Relaxed crystal structures

Zr5InPb3 (P63/mcm), relaxed in r2SCAN:
{"group": "P6_3/mcm", "cell": {"a": 8.907, "c": 6.01}, "sites": [["Zr", "4d", "1/3", "2/3", 0], ["Zr", "6g", 0.2789, 0, 0.25], ["In", "2b", 0, 0, 0], ["Pb", "6g", 0.6168, 0, 0.25]]}

Zr5GaGe3 (P63/mcm), relaxed in r2SCAN:
{"group": "P6_3/mcm", "cell": {"a": 8.316, "c": 5.711}, "sites": [["Zr", "4d", "1/3", "2/3", 0], ["Zr", "6g", 0.2735, 0, 0.25], ["Ga", "2b", 0, 0, 0], ["Ge", "6g", 0.6144, 0, 0.25]]}

Zr5GaGe3 (Cmcm), relaxed in r2SCAN:
{"group": "Cmcm", "cell": {"a": 14.496, "b": 8.318, "c": 5.745}, "sites": [["Zr", "8e", 0.3326, 0, 0], ["Zr", "4c", 0, 0.2693, 0.25], ["Zr", "8g", 0.1367, 0.8667, 0.25], ["Ge", "4a", 0, 0, 0], ["Ga", "4c", 0, 0.6113, 0.25], ["Ge", "8g", 0.3048, 0.6954, 0.25]]}

Zr5Ge4 (P63/mcm), relaxed in r2SCAN:
{"group": "P6_3/mcm", "cell": {"a": 8.328, "c": 5.718}, "sites": [["Zr", "4d", "1/3", "2/3", 0], ["Zr", "6g", 0.2718, 0, 0.25], ["Ge", "2b", 0, 0, 0], ["Ge", "6g", 0.6089, 0, 0.25]]}
